Relaxed structures from a DFT study of the recoil ejection of F from the surface of initially bare TiN(100), then modified (added F: 16.8 per nm²)

They can include metastable forms, forms that only their symmetry keeps from distorting, and reference structures, such as a clean host or a free molecule. Many lattices were held, and may come from another functional. Learned potentials proposed many of the starting structures, and made any amorphous part.

A slab (12 F, 32 N and 32 Ti atoms), relaxed in r2SCAN with the first 32 atoms held:
76
Lattice="8.4487 0 0 0 8.4487 0 0 0 24.2" pbc="T T F"
N 0 0 2
Ti 2.112 0 2
N 4.224 0 2
Ti 6.337 0 2
Ti 0 2.112 2
N 2.112 2.112 2
Ti 4.224 2.112 2
N 6.337 2.112 2
N 0 4.224 2
Ti 2.112 4.224 2
N 4.224 4.224 2
Ti 6.337 4.224 2
Ti 0 6.337 2
N 2.112 6.337 2
Ti 4.224 6.337 2
N 6.337 6.337 2
Ti 0 0 4.112
N 2.112 0 4.112
Ti 4.224 0 4.112
N 6.337 0 4.112
N 0 2.112 4.112
Ti 2.112 2.112 4.112
N 4.224 2.112 4.112
Ti 6.337 2.112 4.112
Ti 0 4.224 4.112
N 2.112 4.224 4.112
Ti 4.224 4.224 4.112
N 6.337 4.224 4.112
N 0 6.337 4.112
Ti 2.112 6.337 4.112
N 4.224 6.337 4.112
Ti 6.337 6.337 4.112
F 8.442 0.006 6.121
F 2.106 2.118 6.12
F 6.343 2.106 6.12
F 0.006 4.218 6.121
F 4.218 4.23 6.121
F 2.118 6.33 6.12
F 6.33 6.343 6.12
F 4.231 8.442 6.121
Ti 4.18 0.044 8.069
Ti 2.156 2.068 8.068
Ti 6.292 2.156 8.068
Ti 4.268 4.18 8.069
Ti 8.405 4.268 8.069
Ti 6.381 6.292 8.068
Ti 2.068 6.381 8.068
Ti 0.044 8.405 8.069
N 2.112 0 8.184
N 6.336 0 8.204
N 0 2.112 8.204
N 4.224 2.112 8.184
N 2.112 4.224 8.204
N 6.336 4.224 8.184
N 0 6.336 8.184
N 4.224 6.336 8.204
Ti 6.336 0.001 10.123
Ti 0.001 2.112 10.123
Ti 2.112 4.225 10.123
Ti 4.225 6.336 10.123
N 8.431 0.018 10.182
N 2.095 2.129 10.18
N 6.353 2.095 10.18
N 0.018 4.206 10.182
N 4.206 4.242 10.182
N 2.129 6.319 10.18
N 6.319 6.353 10.18
N 4.242 8.431 10.182
Ti 4.223 2.112 10.427
Ti 6.337 4.223 10.427
Ti 8.447 6.336 10.427
Ti 2.112 8.447 10.427
F 4.222 2.113 12.225
F 6.337 4.222 12.225
F 8.446 6.337 12.225
F 2.113 8.446 12.225
